Relaxed structures from a DFT study of interstitial P in B4C (Cm)

They can include metastable forms and reference structures, such as a clean host or a free molecule. Learned potentials proposed many of the starting structures, and made any amorphous part.

A periodic cell (B252C63P, net moment 1 μB), relaxed in r2SCAN:
316
Lattice="1.4589 0 13.2618 -10.6971 -8.391 -4.4211 10.6971 -8.391 4.4211" pbc="T T T"
B -8.313 -9.3 -3.08
B -8.309 -7.5 -3.088
B -5.377 -9.763 -2.152
B -5.364 -7.024 -2.171
B -4.488 -5.603 -1.651
B -4.517 -11.184 -1.621
B -8.868 -8.395 -1.637
B -6.27 -5.6 -1.561
B -6.309 -11.181 -1.511
C -5.237 -8.388 -1.33
B -6.579 -8.406 -0.854
B -2.202 -5.6 -0.857
B -2.241 -11.15 -0.803
C -7.918 -8.4 -0.358
C -3.542 -5.596 -0.356
C -3.581 -11.191 -0.324
C -2.671 -13.985 0.003
B 0.003 -11.177 0.003
B -4.367 -8.391 -0.009
C -2.637 -8.394 -0.03
B 0.01 -5.602 0.004
C -2.623 -2.803 -0.024
B -0.001 -0.03 0.013
B 0.875 -15.373 0.52
B 0.876 -12.619 0.51
B -3.52 -12.548 0.542
B -3.513 -9.826 0.532
B -7.887 -9.743 0.539
B 0.876 -9.741 0.519
B -7.835 -7.018 0.464
B -3.49 -6.955 0.512
B 0.881 -7.032 0.528
B -3.476 -4.235 0.512
B 0.881 -4.167 0.529
B 0.876 -1.457 0.531
B 2.389 -12.086 1.327
B 2.382 -10.282 1.331
B -1.995 -9.292 1.343
B -1.989 -7.492 1.341
B -6.329 -6.488 1.284
B -1.979 -3.7 1.345
B -1.985 -1.9 1.344
B -0.572 -15.885 1.433
B -2.001 -14.889 1.351
B -2.001 -13.082 1.35
B -0.569 -12.093 1.424
B -6.389 -10.266 1.363
B -0.567 -10.274 1.433
B -4.954 -9.291 1.432
B -4.93 -7.478 1.411
B -0.564 -6.508 1.434
B 2.385 -6.498 1.351
B -0.562 -4.691 1.434
B 2.384 -4.698 1.35
B -0.562 -0.921 1.447
B -7.738 -7.006 2.193
B 0.948 -15.367 2.258
B -3.433 -12.561 2.285
B 0.948 -12.607 2.251
B 5.342 -12.566 2.254
B -3.436 -9.808 2.275
B 0.95 -9.76 2.268
B 5.324 -9.816 2.274
B -7.846 -9.72 2.305
B -3.428 -6.966 2.264
B 0.949 -7.019 2.277
B 5.303 -6.973 2.286
B -3.418 -4.222 2.265
B 0.95 -4.176 2.278
B 5.302 -4.218 2.285
B 0.954 -1.429 2.28
B -2.549 -13.985 2.799
B 1.826 -11.181 2.767
B -2.558 -8.388 2.788
B 6.183 -8.395 2.804
B 1.823 -5.596 2.798
B -2.546 -2.8 2.789
B 0.031 -11.185 2.896
B -4.361 -8.381 2.896
B 4.39 -8.397 2.912
B 0.027 -5.599 2.903
C 1.083 -13.984 3.053
C -3.306 -11.183 3.102
C 5.483 -11.198 3.087
C 1.076 -8.393 3.102
C -7.786 -8.333 3.086
C -3.308 -5.595 3.095
C 5.44 -5.595 3.111
C 1.081 -2.801 3.103
B 4.136 -11.155 3.538
B -0.249 -13.989 3.567
B -4.651 -11.184 3.575
B -0.267 -8.389 3.579
B 8.459 -8.427 3.623
B -4.651 -5.596 3.573
B 4.099 -5.592 3.592
B -0.259 -2.799 3.583
B -9.135 -7.905 3.67
C 2.795 -11.144 4.024
C -1.586 -13.987 4.082
C -5.988 -11.187 4.08
C -1.609 -8.391 4.075
C 7.117 -8.385 4.1
C -5.999 -5.575 4.069
C 2.764 -5.592 4.093
C -1.601 -2.798 4.08
B 1.985 -13.971 4.341
C 3.726 -13.977 4.32
B -2.428 -11.19 4.417
C -0.695 -11.179 4.387
B 6.348 -11.189 4.409
B -6.868 -8.381 4.387
C -5.103 -8.384 4.38
B 1.946 -8.391 4.426
C 3.676 -8.389 4.405
B -2.43 -5.594 4.412
C -0.696 -5.596 4.391
B 6.301 -5.593 4.44
B 1.945 -2.794 4.431
C 3.674 -2.791 4.407
B 2.901 -12.528 4.825
B -1.539 -12.624 4.943
B -5.949 -9.818 4.925
B 2.819 -9.825 4.949
B -1.56 -9.75 4.938
B -5.968 -6.957 4.932
B -1.56 -7.031 4.936
B -1.549 -4.161 4.94
B 7.198 -9.753 4.95
B 2.815 -6.954 4.954
B 7.175 -7.03 4.964
B 2.816 -4.228 4.955
B 4.4 -13.072 5.666
B 1.446 -13.015 5.712
B -0.019 -12.063 5.739
B -0.016 -15.878 5.776
B 1.427 -14.863 5.776
B 5.791 -12.097 5.822
B -3.005 -10.28 5.844
B -0.048 -10.272 5.76
B 5.755 -10.286 5.848
B -7.386 -9.325 5.843
B -4.434 -9.291 5.75
B 4.318 -9.303 5.778
B -4.441 -7.486 5.751
B 4.321 -7.496 5.775
B -3.007 -6.503 5.841
B -0.048 -6.5 5.757
B -2.991 -4.686 5.844
B -0.043 -4.7 5.761
B 4.32 -3.682 5.777
B -0.038 -0.904 5.769
B -2.988 -12.104 5.851
B 1.375 -9.301 5.857
B -7.379 -7.538 5.896
B 1.373 -7.487 5.856
B 5.74 -6.503 5.872
B 5.739 -4.68 5.872
B 1.373 -3.703 5.858
B 1.371 -1.887 5.863
B 3.029 -12.49 6.539
B -1.457 -12.613 6.693
B -5.86 -9.822 6.681
B -1.489 -9.763 6.686
B 2.862 -9.837 6.721
B 7.274 -9.768 6.693
B -5.871 -6.973 6.69
B -1.487 -7.021 6.682
B 2.886 -6.973 6.7
B 7.264 -7.015 6.707
B -1.479 -4.18 6.687
B 2.886 -4.208 6.702
B 2.09 -13.853 7.072
B 3.818 -13.947 7.123
B -0.602 -11.173 7.209
B -4.985 -8.397 7.201
B 3.756 -8.401 7.213
B -0.608 -5.604 7.203
B 3.749 -2.775 7.217
B -2.402 -11.194 7.318
B 6.357 -11.192 7.31
B -6.774 -8.416 7.329
B 1.964 -8.403 7.33
B 10.73 -8.395 7.33
B -2.402 -5.6 7.311
B 6.345 -5.592 7.338
B 1.958 -2.785 7.335
C -1.336 -13.996 7.531
C -5.727 -11.189 7.515
C 2.962 -11.223 7.501
C -1.352 -8.389 7.513
C 7.407 -8.395 7.522
C -5.735 -5.584 7.515
C 3.026 -5.592 7.522
C -1.341 -2.813 7.512
B 1.606 -11.7 7.993
B -2.694 -8.398 7.983
B 6.061 -8.378 7.987
B 1.681 -5.598 7.988
B 1.313 -13.368 8.53
C 0.298 -11.122 8.522
C -4.033 -8.401 8.488
C 4.723 -8.378 8.493
C 0.342 -5.609 8.492
C 1.284 -14.906 8.701
B -0.42 -14.04 8.826
B -4.862 -11.192 8.839
C -3.127 -11.194 8.817
B 3.882 -11.168 8.799
C 5.629 -11.178 8.798
C -7.504 -8.413 8.814
B -0.489 -8.377 8.841
C 1.247 -8.389 8.818
B 8.281 -8.39 8.841
C 10.015 -8.394 8.824
B -4.849 -5.594 8.83
C -3.121 -5.598 8.798
B 3.895 -5.593 8.842
C 5.628 -5.59 8.823
C 1.247 -2.83 8.827
B -0.494 -2.852 8.851
B 0.399 -9.796 9.34
B 4.781 -9.736 9.345
B -3.98 -7.038 9.345
B -3.996 -12.629 9.371
B 4.794 -12.601 9.35
B 0.112 -12.415 9.385
B -3.987 -9.757 9.36
B 9.149 -9.828 9.364
B 0.391 -6.955 9.362
B 4.771 -7.025 9.366
B 9.163 -6.956 9.373
B 0.391 -4.265 9.369
B -3.973 -4.157 9.351
B 4.765 -4.154 9.368
B 0.38 -1.455 9.36
B 0.099 -15.667 9.466
B 1.839 -15.091 10.23
P 1.958 -12.999 10.235
B -2.512 -12.087 10.204
B 6.3 -12.075 10.173
B -2.478 -10.287 10.187
B 6.292 -10.273 10.169
B 1.899 -9.281 10.18
B 1.901 -7.487 10.184
B -2.473 -6.503 10.167
B 6.283 -6.492 10.186
B -2.471 -4.712 10.17
B 6.28 -4.692 10.186
B 1.899 -3.722 10.191
B 1.892 -1.928 10.19
B -1.127 -14.907 10.343
B -1.126 -13.089 10.338
B 3.469 -11.961 10.335
B -5.433 -10.281 10.27
B 3.349 -10.222 10.266
B -1.05 -9.291 10.271
B 7.709 -9.295 10.266
B -1.051 -7.478 10.273
B 7.708 -7.479 10.272
B -5.422 -6.507 10.252
B 3.327 -6.504 10.276
B 3.326 -4.693 10.279
B -1.053 -3.745 10.28
B -1.059 -1.936 10.288
B 4.894 -12.594 11.125
B 0.46 -9.803 11.103
B 9.217 -9.822 11.111
B 4.872 -9.736 11.107
B 0.465 -6.97 11.114
B 4.847 -7.01 11.114
B 9.229 -6.982 11.122
B 0.464 -4.247 11.119
B 4.843 -4.173 11.116
B 0.455 -1.421 11.117
B 0.366 -15.469 11.199
B 0.332 -12.534 11.2
B 5.756 -11.163 11.628
B 1.339 -8.389 11.628
B 5.722 -5.593 11.633
B 1.337 -2.826 11.636
B 1.257 -14.057 11.701
B -0.457 -8.391 11.74
B 8.294 -8.395 11.741
B 10.095 -8.423 11.653
B 3.923 -5.596 11.749
B -0.457 -2.827 11.749
B -0.534 -14.005 11.79
B 3.976 -11.135 11.773
C 4.979 -8.379 11.942
C 0.604 -5.611 11.949
C 0.558 -11.156 11.973
B 3.633 -14.02 12.448
B 8.023 -11.184 12.418
B 3.632 -8.374 12.413
B 8.013 -5.602 12.422
B 3.625 -2.806 12.409
C 2.275 -14.002 12.917
C 6.685 -11.178 12.923
C 2.291 -8.387 12.916
C 6.671 -5.597 12.927
C 2.289 -2.812 12.925
C 10.942 -8.547 12.987
C 3.203 -11.173 13.23
C 7.573 -8.394 13.243
C 3.201 -5.598 13.243
B 5.842 -8.389 13.265
B 6.717 -9.824 13.79
B 6.705 -6.956 13.794
B 8.223 -9.302 14.618
B 8.183 -7.5 14.629
B 5.279 -13.073 14.676
B 5.265 -9.302 14.691
B 5.259 -7.488 14.699
B 5.258 -3.706 14.697
C 11.255 -8.463 16.409

A periodic cell (B252C63P, charge +2, net moment 1 μB), relaxed in r2SCAN with forces of up to 0.11 eV/Å left:
316
Lattice="1.4589 0 13.2618 -10.6971 -8.391 -4.4211 10.6971 -8.391 4.4211" pbc="T T T"
B -8.273 -9.301 -3.135
B -8.275 -7.492 -3.135
B -5.361 -9.767 -2.161
B -5.365 -7.017 -2.161
B -8.81 -8.397 -1.701
B -4.489 -11.191 -1.638
B -4.496 -5.595 -1.642
B -6.28 -11.189 -1.535
B -6.293 -5.594 -1.533
C -5.221 -8.394 -1.337
B -2.209 -11.192 -0.852
B -6.561 -8.366 -0.871
B -2.214 -5.605 -0.854
C -7.905 -8.379 -0.37
C -3.546 -11.195 -0.343
C -3.552 -5.597 -0.349
C -2.638 -13.993 -0.029
B -4.36 -8.395 -0.011
C -2.632 -8.392 -0.031
C -2.643 -2.801 -0.035
B 0.907 -15.343 0.463
B -3.495 -12.554 0.521
B 0.871 -12.629 0.515
B -3.484 -9.83 0.515
B 0.867 -9.756 0.523
B -7.77 -9.748 0.483
B -7.871 -7.024 0.515
B -3.497 -6.958 0.516
B 0.863 -7.029 0.525
B -3.508 -4.239 0.512
B 0.867 -4.157 0.518
B 0.91 -1.449 0.459
B -1.982 -14.893 1.331
B -1.986 -13.093 1.342
B 2.383 -12.095 1.336
B -6.307 -10.302 1.331
B 2.377 -10.296 1.341
B -1.981 -9.292 1.338
B -1.989 -7.492 1.337
B -6.358 -6.493 1.333
B 2.369 -6.489 1.35
B 2.377 -4.685 1.345
B -2 -3.705 1.334
B -1.987 -1.903 1.329
B -0.54 -0.931 1.348
B -0.542 -15.863 1.353
B -0.57 -12.104 1.428
B -0.57 -10.286 1.431
B -4.914 -9.305 1.421
B -4.938 -7.488 1.422
B -0.576 -6.5 1.429
B -0.579 -4.685 1.427
B 1.001 -15.344 2.201
B 0.999 -1.444 2.193
B -3.42 -12.569 2.271
B 0.945 -12.617 2.266
B 5.328 -12.561 2.257
B -3.412 -9.817 2.265
B 0.945 -9.771 2.27
B 5.317 -9.814 2.269
B -7.71 -9.748 2.266
B -7.787 -7.004 2.27
B -3.427 -6.975 2.263
B 0.938 -7.015 2.272
B 5.302 -6.964 2.29
B -3.442 -4.229 2.26
B 0.928 -4.166 2.275
B 5.327 -4.221 2.269
B -2.545 -13.996 2.79
B 1.822 -11.194 2.786
B -2.546 -8.393 2.784
B 6.187 -8.389 2.794
B 1.811 -5.587 2.792
B -2.576 -2.813 2.771
B 0.026 -11.196 2.902
B -4.341 -8.396 2.893
B 4.39 -8.393 2.91
B 0.016 -5.596 2.898
C 1.074 -14.007 3.082
C -3.285 -11.193 3.089
C 5.455 -11.191 3.088
C -7.674 -8.382 3.096
C 1.075 -8.392 3.093
C -3.303 -5.6 3.087
C 5.447 -5.589 3.108
C 1.04 -2.766 3.103
B -0.267 -13.978 3.565
B -4.623 -11.19 3.573
B 4.11 -11.185 3.562
B -9.02 -8.392 3.582
B -0.267 -8.402 3.568
B 8.485 -8.389 3.559
B -4.645 -5.599 3.562
B 4.102 -5.591 3.575
B -0.317 -2.822 3.57
C -1.602 -13.995 4.099
C -5.963 -11.191 4.076
C 2.774 -11.184 4.073
C -1.604 -8.397 4.08
C 7.15 -8.394 4.074
C -5.979 -5.59 4.074
C 2.761 -5.585 4.079
C -1.671 -2.847 4.098
B 1.947 -13.982 4.41
C 3.681 -13.984 4.383
B -2.426 -11.191 4.415
C -0.693 -11.194 4.394
B 6.321 -11.19 4.409
B -6.795 -8.387 4.413
C -5.066 -8.392 4.382
B 1.942 -8.389 4.415
C 3.674 -8.39 4.396
B -2.446 -5.618 4.41
C -0.704 -5.608 4.388
B 6.327 -5.6 4.42
B 1.963 -2.771 4.402
C 3.707 -2.795 4.374
B -1.554 -12.62 4.947
B 2.825 -12.542 4.932
B -5.923 -9.828 4.931
B -1.554 -9.757 4.941
B 2.815 -9.825 4.939
B 7.196 -9.753 4.935
B -5.926 -6.953 4.932
B -1.562 -7.042 4.94
B 2.816 -6.95 4.941
B 7.2 -7.038 4.942
B -1.569 -4.215 4.926
B 2.822 -4.222 4.932
B 1.387 -13.057 5.844
B 4.331 -13.081 5.751
B -3.001 -12.097 5.85
B -0.043 -12.087 5.765
B 5.747 -12.097 5.838
B -2.998 -10.282 5.846
B -0.046 -10.289 5.762
B 5.747 -10.278 5.842
B -7.366 -9.301 5.839
B -4.416 -9.293 5.751
B 1.372 -9.298 5.848
B 4.324 -9.289 5.76
B -7.371 -7.483 5.837
B -4.421 -7.496 5.752
B 1.373 -7.481 5.848
B 4.327 -7.489 5.762
B -0.046 -6.495 5.756
B -3.023 -4.692 5.848
B -0.043 -4.698 5.75
B 1.388 -3.677 5.843
B 4.349 -3.703 5.751
B 1.543 -1.816 5.84
C 0.377 -0.721 5.788
B 0.047 -15.826 5.918
B 1.411 -14.84 5.882
B -3.005 -6.512 5.851
B 5.757 -6.511 5.854
B 5.761 -4.697 5.851
B -0.626 -1.748 6.33
B -1.483 -12.614 6.69
B 2.902 -12.551 6.682
B -5.849 -9.815 6.678
B -1.483 -9.769 6.689
B 2.887 -9.809 6.687
B 7.265 -9.772 6.685
B -5.852 -6.969 6.678
B -1.483 -7.023 6.688
B 2.888 -6.963 6.687
B 7.278 -7.025 6.695
B -1.511 -4.211 6.673
B 2.905 -4.21 6.682
B 10.835 -8.401 7.095
B 3.781 -13.976 7.202
B -0.609 -11.19 7.209
B -4.976 -8.393 7.196
B 3.757 -8.386 7.205
B -0.607 -5.6 7.209
B 3.806 -2.797 7.202
B 1.991 -13.965 7.325
B -2.403 -11.193 7.319
B 6.325 -11.19 7.313
B -6.766 -8.393 7.293
B 1.964 -8.39 7.32
B -2.412 -5.606 7.327
B 6.352 -5.599 7.325
B 2.016 -2.782 7.322
C -1.197 -2.792 7.435
C -1.37 -13.993 7.522
C -5.717 -11.183 7.509
C 3.008 -11.184 7.508
C -1.351 -8.393 7.512
C 7.384 -8.404 7.524
C -5.717 -5.599 7.505
C 3.02 -5.582 7.509
B 1.666 -11.183 7.988
B -2.693 -8.4 7.989
B 6.025 -8.404 7.981
B 1.681 -5.609 7.992
C 0.332 -11.19 8.502
C -4.032 -8.393 8.489
C 4.694 -8.391 8.504
C 0.339 -5.599 8.493
B -0.488 -13.988 8.835
C 1.246 -13.985 8.803
B -4.849 -11.19 8.829
C -3.121 -11.193 8.809
B 3.858 -11.194 8.835
C 5.588 -11.187 8.807
P 10.125 -8.506 8.78
B -9.214 -8.396 8.781
C -7.48 -8.397 8.765
B -0.487 -8.393 8.836
C 1.244 -8.393 8.813
B -4.85 -5.593 8.825
C -3.122 -5.597 8.81
B 3.887 -5.589 8.834
C 5.621 -5.593 8.813
C 1.272 -2.791 8.81
B 8.165 -8.423 8.896
B -0.468 -2.796 8.861
B -3.973 -4.158 9.345
B 0.375 -15.428 9.351
B -3.988 -12.624 9.363
B 0.382 -12.55 9.358
B 4.748 -12.626 9.358
B -3.974 -9.755 9.352
B 0.38 -9.828 9.362
B 4.687 -9.75 9.362
B -3.976 -7.032 9.351
B 0.386 -6.96 9.362
B 4.751 -7.028 9.363
B 9.079 -6.927 9.415
B 0.389 -4.244 9.353
B 4.765 -4.156 9.359
B 0.402 -1.371 9.372
B 8.827 -10.01 9.511
B 1.892 -14.897 10.166
B 1.888 -13.096 10.172
B -2.475 -12.093 10.177
B 6.247 -12.083 10.176
B -2.471 -10.292 10.175
B 6.142 -10.283 10.171
B 1.88 -9.295 10.183
B 1.893 -7.492 10.181
B -5.413 -6.501 10.249
B -2.472 -6.496 10.177
B 6.246 -6.466 10.185
B -2.476 -4.699 10.172
B 6.268 -4.684 10.186
B 1.899 -3.698 10.169
B 1.907 -1.896 10.181
B -1.067 -14.896 10.267
B -1.058 -13.082 10.267
B 3.302 -12.11 10.269
B -5.409 -10.284 10.252
B 3.277 -10.297 10.276
B -1.058 -9.3 10.268
B 7.445 -9.246 10.282
B -1.057 -7.484 10.268
B 7.633 -7.456 10.311
B 3.311 -6.497 10.27
B 3.318 -4.681 10.265
B -1.062 -3.711 10.259
B -1.066 -1.885 10.262
B 0.453 -15.413 11.096
B 0.458 -12.567 11.105
B 4.828 -12.614 11.109
B 0.453 -9.815 11.111
B 4.775 -9.77 11.126
B 0.458 -6.97 11.109
B 4.821 -7.011 11.115
B 9.208 -6.988 11.149
B 0.46 -4.224 11.101
B 4.831 -4.166 11.109
B 0.459 -1.381 11.104
B 8.686 -9.805 11.322
B 1.332 -13.992 11.614
B 5.701 -11.188 11.633
B 1.329 -8.392 11.629
B 5.698 -5.587 11.635
B 1.334 -2.804 11.616
B -0.461 -13.991 11.738
B 10.022 -8.493 11.678
B -0.462 -8.392 11.739
B 3.904 -5.587 11.744
B -0.464 -2.801 11.733
B 3.897 -11.199 11.753
B 8.134 -8.3 11.808
C 0.591 -11.194 11.931
C 4.941 -8.386 11.941
C 0.588 -5.591 11.93
B 8.056 -11.128 12.282
B 3.634 -13.971 12.387
B 3.6 -8.386 12.421
B 7.987 -5.571 12.446
B 3.635 -2.818 12.389
C 2.294 -13.977 12.89
C 6.73 -11.195 12.894
C 2.266 -8.392 12.928
C 11.015 -8.424 12.913
C 6.643 -5.596 12.927
C 2.293 -2.817 12.889
C 3.183 -11.195 13.237
C 3.184 -5.591 13.238
B 1.454 -11.193 13.257
B 5.794 -8.387 13.277
C 7.505 -8.343 13.277
B 1.453 -5.594 13.256
B 6.703 -9.828 13.78
B 6.667 -6.939 13.812
B 8.203 -9.279 14.606
B 8.194 -7.477 14.618
B 5.272 -13.074 14.675
B 5.254 -9.31 14.695
B 5.239 -7.481 14.714
B 5.268 -3.704 14.688
C 11.285 -8.396 16.332

A periodic cell (B252C63P, charge -3), relaxed in r2SCAN:
316
Lattice="1.4589 0 13.2618 -10.6971 -8.391 -4.4211 10.6971 -8.391 4.4211" pbc="T T T"
B -8.309 -9.298 -3.069
B -8.312 -7.499 -3.083
B -5.373 -7.019 -2.171
B -5.371 -9.766 -2.147
B -4.502 -11.189 -1.621
B -8.866 -8.394 -1.628
B -6.28 -5.595 -1.557
B -4.496 -5.6 -1.649
B -6.297 -11.182 -1.506
C -5.24 -8.387 -1.33
B -2.214 -11.281 -0.901
B -2.205 -5.602 -0.861
B -6.581 -8.39 -0.849
C -3.543 -5.594 -0.355
C -3.544 -11.199 -0.338
C -7.916 -8.39 -0.342
C -2.692 -13.979 0.006
B -4.364 -8.394 -0.011
C -2.632 -8.401 -0.032
B 0.013 -5.603 0.009
C -2.622 -2.798 -0.024
B 0.002 -0.031 0.029
B 0.882 -15.358 0.523
B 0.884 -12.668 0.484
B -3.525 -12.547 0.543
B -3.499 -9.839 0.516
B 0.879 -9.757 0.513
B -7.886 -9.736 0.549
B -7.833 -7.005 0.491
B -3.486 -6.958 0.511
B 0.883 -7.038 0.528
B -3.477 -4.229 0.513
B 0.886 -4.166 0.532
B 0.881 -1.452 0.542
B -2.002 -13.085 1.349
B 2.386 -12.093 1.321
B 2.379 -10.291 1.334
B -1.99 -9.297 1.336
B -1.986 -7.496 1.34
B -6.325 -6.483 1.302
B -1.979 -3.698 1.344
B -1.979 -1.898 1.342
B -0.566 -15.889 1.443
B -2.002 -14.89 1.356
B -0.562 -12.104 1.41
B -6.389 -10.261 1.37
B -0.565 -10.285 1.42
B -4.945 -9.295 1.426
B -4.926 -7.478 1.411
B -0.562 -6.509 1.436
B 2.381 -6.5 1.355
B -0.56 -4.69 1.436
B 2.388 -4.699 1.355
B -0.557 -0.923 1.459
B 0.951 -12.616 2.243
B -7.734 -6.99 2.221
B 0.95 -15.37 2.268
B -3.431 -12.558 2.287
B 5.334 -12.567 2.251
B -3.431 -9.811 2.268
B 0.945 -9.768 2.264
B 5.314 -9.816 2.283
B -7.851 -9.707 2.317
B -3.424 -6.967 2.263
B 0.948 -7.023 2.28
B 5.282 -6.976 2.299
B -3.417 -4.217 2.265
B 0.953 -4.176 2.281
B 5.315 -4.218 2.285
B 0.958 -1.43 2.289
B -2.548 -13.981 2.804
B 1.822 -11.187 2.767
B -2.557 -8.391 2.784
B 6.167 -8.392 2.815
B 1.823 -5.598 2.8
B -2.54 -2.796 2.785
B 0.03 -11.191 2.889
B -4.361 -8.383 2.893
B 4.378 -8.401 2.921
B 0.03 -5.6 2.904
C 1.091 -13.984 3.074
C -3.303 -11.181 3.105
C 5.476 -11.2 3.094
C 1.075 -8.398 3.105
C -7.805 -8.323 3.104
C -3.303 -5.592 3.091
C 5.432 -5.592 3.119
C 1.089 -2.807 3.112
B 4.127 -11.17 3.544
B -0.243 -13.984 3.573
B -4.646 -11.179 3.583
B -0.268 -8.403 3.579
B 8.455 -8.357 3.581
B -4.642 -5.582 3.594
B 4.094 -5.59 3.595
B -0.254 -2.783 3.581
B -9.171 -7.888 3.702
C 2.788 -11.148 4.034
C -1.581 -13.982 4.085
C -5.984 -11.184 4.084
C -1.61 -8.389 4.075
C 7.115 -8.375 4.099
C -5.982 -5.553 4.09
C 2.759 -5.591 4.099
C -1.594 -2.79 4.079
C 3.731 -13.966 4.337
B 1.983 -13.963 4.377
B -2.425 -11.186 4.422
C -0.693 -11.18 4.388
B 6.349 -11.181 4.412
B -6.883 -8.38 4.397
C -5.112 -8.379 4.378
B 1.942 -8.395 4.435
C 3.667 -8.393 4.413
B -2.427 -5.59 4.411
C -0.693 -5.598 4.391
B 1.95 -2.792 4.44
C 3.677 -2.787 4.413
B 6.29 -5.591 4.452
B 2.898 -12.523 4.86
B -5.943 -9.813 4.932
B -1.556 -9.749 4.944
B 7.203 -9.738 4.944
B -5.986 -6.95 4.942
B -1.563 -7.03 4.939
B -1.539 -4.158 4.935
B -1.534 -12.62 4.95
B 2.813 -9.83 4.962
B 2.811 -6.955 4.958
B 7.168 -7.025 4.97
B 2.818 -4.225 4.961
B 4.402 -13.062 5.679
B -4.454 -7.479 5.749
B -0.005 -15.87 5.797
B 1.44 -14.848 5.815
B 1.451 -13.015 5.773
B -0.015 -12.063 5.756
B 5.793 -12.088 5.826
B -3.001 -10.275 5.849
B -0.047 -10.276 5.767
B 5.763 -10.277 5.849
B -4.434 -9.284 5.754
B 4.313 -9.305 5.788
B 4.316 -7.496 5.778
B -3.014 -6.495 5.84
B -0.052 -6.499 5.759
B -2.979 -4.672 5.837
B -0.039 -4.7 5.761
B 4.32 -3.677 5.784
B -0.035 -0.895 5.776
B -2.982 -12.096 5.856
B -7.379 -9.341 5.854
B 1.373 -9.302 5.868
B -7.433 -7.567 5.902
B 1.37 -7.486 5.861
B 5.733 -6.498 5.883
B 5.736 -4.676 5.883
B 1.377 -3.702 5.865
B 1.371 -1.885 5.87
B 3.037 -12.477 6.575
B -1.452 -12.615 6.701
B -5.855 -9.814 6.688
B -1.487 -9.765 6.692
B 2.856 -9.843 6.744
B 7.284 -9.761 6.688
B -1.494 -7.017 6.686
B 2.884 -6.969 6.703
B 7.264 -7.01 6.713
B -5.875 -6.94 6.693
B -1.473 -4.176 6.684
B 2.888 -4.205 6.709
B 3.838 -13.934 7.14
B 2.111 -13.833 7.167
B -0.595 -11.172 7.225
B -4.992 -8.381 7.202
B 3.756 -8.394 7.218
B -0.611 -5.601 7.203
B 3.749 -2.77 7.225
B -2.398 -11.194 7.32
B 6.366 -11.178 7.31
B -6.777 -8.406 7.336
B 1.965 -8.398 7.335
B 10.736 -8.396 7.34
B -2.41 -5.592 7.311
B 6.346 -5.585 7.344
B 1.959 -2.783 7.342
C -1.323 -13.994 7.533
C -5.725 -11.184 7.523
C 2.964 -11.215 7.542
C -1.355 -8.385 7.519
C 7.42 -8.393 7.526
C 3.026 -5.587 7.531
C -5.75 -5.544 7.494
C -1.336 -2.813 7.511
B -2.698 -8.397 7.992
B 6.075 -8.366 7.993
B 1.68 -5.599 7.996
B 1.621 -11.746 8.123
C 0.299 -11.13 8.518
C -4.037 -8.395 8.492
C 4.735 -8.348 8.484
C 0.339 -5.611 8.492
C 1.184 -14.904 8.692
B 1.564 -13.389 8.742
B -0.38 -14.074 8.833
B -4.86 -11.189 8.847
C -3.127 -11.191 8.819
B 3.911 -11.129 8.81
C 5.658 -11.147 8.796
C -7.502 -8.407 8.828
B -0.482 -8.383 8.845
C 1.252 -8.381 8.819
B 8.295 -8.38 8.845
C 10.025 -8.388 8.831
B -4.917 -5.59 8.813
C -3.139 -5.596 8.797
C 5.632 -5.579 8.831
C 1.245 -2.834 8.835
B 3.899 -5.585 8.851
B -0.496 -2.854 8.86
B 0.406 -9.814 9.334
B 4.82 -9.7 9.346
B -3.994 -7.022 9.342
B -3.986 -4.167 9.347
B -3.992 -12.626 9.376
B 4.821 -12.554 9.366
B 0.234 -12.481 9.384
B -3.984 -9.754 9.365
B 9.155 -9.818 9.369
B 0.391 -6.957 9.365
B 4.78 -7.011 9.37
B 9.177 -6.95 9.382
B 0.387 -4.268 9.373
B 4.77 -4.147 9.376
B 0.373 -1.458 9.369
B 0.043 -15.685 9.508
B 1.699 -15.231 10.207
B -2.487 -12.094 10.193
B 6.339 -12.031 10.169
B -2.473 -10.289 10.187
B 6.322 -10.236 10.165
B 1.912 -9.268 10.173
B 1.901 -7.478 10.187
B -2.481 -6.502 10.171
B 6.293 -6.482 10.19
B -2.479 -4.716 10.171
B 6.288 -4.683 10.193
B 1.897 -3.727 10.196
B 1.891 -1.935 10.195
B -1.095 -13.09 10.292
B 3.5 -11.866 10.343
B -5.43 -10.281 10.279
B 3.39 -10.169 10.261
B -1.04 -9.297 10.272
B 7.724 -9.275 10.266
B -1.052 -7.481 10.275
B 7.72 -7.47 10.275
B -5.436 -6.505 10.252
B 3.334 -6.496 10.283
B 3.33 -4.689 10.287
B -1.058 -3.752 10.285
B -1.063 -1.94 10.3
P 2.358 -13.274 10.482
B 0.404 -12.576 11.141
B 4.97 -12.554 11.118
B 0.479 -9.816 11.097
B 9.22 -9.815 11.113
B 4.903 -9.704 11.112
B 0.463 -6.974 11.117
B 4.858 -6.995 11.12
B 9.233 -6.973 11.132
B 0.461 -4.255 11.123
B 4.85 -4.166 11.123
B 0.455 -1.431 11.13
B 0.312 -15.501 11.199
B 5.801 -11.131 11.623
B 1.342 -8.391 11.626
B 5.74 -5.584 11.642
B 1.335 -2.834 11.641
B -0.45 -8.401 11.739
B 8.296 -8.385 11.748
B 10.095 -8.427 11.668
B 1.132 -14.08 11.782
B -0.563 -13.98 11.789
B 4.026 -11.102 11.773
B 3.934 -5.589 11.754
B -0.458 -2.834 11.752
B 3.445 -13.937 11.949
C 0.6 -11.176 11.935
C 4.991 -8.353 11.95
C 0.605 -5.616 11.957
B 8.034 -11.175 12.433
B 3.639 -8.391 12.405
B 3.626 -2.787 12.412
B 8.057 -5.609 12.504
C 2.26 -14.051 12.921
C 6.702 -11.169 12.941
C 2.299 -8.391 12.915
C 6.681 -5.597 12.94
C 2.291 -2.813 12.931
C 10.924 -8.566 12.995
B 1.473 -11.197 13.244
C 3.222 -11.181 13.226
C 3.205 -5.598 13.247
B 5.837 -8.382 13.278
C 7.562 -8.39 13.256
B 6.714 -9.818 13.801
B 6.685 -6.953 13.81
B 8.214 -9.295 14.631
B 8.158 -7.486 14.644
B 5.266 -13.073 14.675
B 5.254 -9.305 14.698
B 5.246 -7.492 14.71
B 5.265 -3.704 14.703
B 9.51 -6.508 14.751
C 11.255 -8.502 16.438
